Relaxed crystal structures

Ga2S3 (R-3m), relaxed in rev-vdW-DF2:
{"group": "R-3m", "cell": {"a": 3.558, "c": 26.067}, "sites": [["Ga", "6c", 0, 0, 0.3987], ["S", "3a", 0, 0, 0], ["S", "6c", 0, 0, 0.2237]]}

Tl2CaS2 (R-3m), relaxed in rev-vdW-DF2:
{"group": "R-3m", "cell": {"a": 4.078, "c": 28.973}, "sites": [["Ca", "3a", 0, 0, 0], ["S", "6c", 0, 0, 0.388], ["Tl", "6c", 0, 0, 0.2184]]}

Tl2MgTe2 (R-3m), relaxed in rev-vdW-DF2:
{"group": "R-3m", "cell": {"a": 4.407, "c": 28.786}, "sites": [["Mg", "3a", 0, 0, 0], ["Te", "6c", 0, 0, 0.3893], ["Tl", "6c", 0, 0, 0.2097]]}

Tl2MgSe2 (R-3m), relaxed in rev-vdW-DF2:
{"group": "R-3m", "cell": {"a": 4.06, "c": 29.476}, "sites": [["Mg", "3a", 0, 0, 0], ["Se", "6c", 0, 0, 0.3839], ["Tl", "6c", 0, 0, 0.2182]]}

Tl2BaTe2 (R-3m), relaxed in rev-vdW-DF2:
{"group": "R-3m", "cell": {"a": 4.86, "c": 28.45}, "sites": [["Ba", "3a", 0, 0, 0], ["Te", "6c", 0, 0, 0.4051], ["Tl", "6c", 0, 0, 0.203]]}

BaIn2Te2 (R-3m), relaxed in rev-vdW-DF2:
{"group": "R-3m", "cell": {"a": 4.775, "c": 27.894}, "sites": [["Ba", "3a", 0, 0, 0], ["Te", "6c", 0, 0, 0.4084], ["In", "6c", 0, 0, 0.1991]]}

BaIn2Se2 (R-3m), relaxed in rev-vdW-DF2:
{"group": "R-3m", "cell": {"a": 4.52, "c": 27.03}, "sites": [["Ba", "3a", 0, 0, 0], ["Se", "6c", 0, 0, 0.4052], ["In", "6c", 0, 0, 0.2036]]}

Sb2S3 (R-3m), relaxed in rev-vdW-DF2:
{"group": "R-3m", "cell": {"a": 3.914, "c": 27.607}, "sites": [["Sb", "6c", 0, 0, 0.3992], ["S", "3a", 0, 0, 0], ["S", "6c", 0, 0, 0.2152]]}

Tl2SrTe2 (R-3m), relaxed in rev-vdW-DF2:
{"group": "R-3m", "cell": {"a": 4.728, "c": 28.44}, "sites": [["Sr", "3a", 0, 0, 0], ["Te", "6c", 0, 0, 0.4005], ["Tl", "6c", 0, 0, 0.205]]}

Tl2CaTe2 (R-3m), relaxed in rev-vdW-DF2:
{"group": "R-3m", "cell": {"a": 4.593, "c": 28.521}, "sites": [["Ca", "3a", 0, 0, 0], ["Te", "6c", 0, 0, 0.3957], ["Tl", "6c", 0, 0, 0.2072]]}

Tl2SrTe2 (P-3m1), relaxed in rev-vdW-DF2:
{"group": "P-3m1", "cell": {"a": 4.654, "c": 10.138}, "sites": [["Sr", "1a", 0, 0, 0], ["Te", "2d", "1/3", "2/3", 0.1918], ["Tl", "2d", "1/3", "2/3", 0.6296]]}

Tl2SrTe2 (P4/nmm), relaxed in rev-vdW-DF2:
{"group": "P4/nmm", "origin": 2, "cell": {"a": 4.86, "c": 14.918}, "sites": [["Sr", "2c", 0.25, 0.25, 0.6151], ["Te", "2c", 0.25, 0.25, 0.3915], ["Te", "2c", 0.25, 0.25, 0.8351], ["Tl", "2c", 0.25, 0.25, 0.1816], ["Tl", "2a", 0.75, 0.25, 0]]}
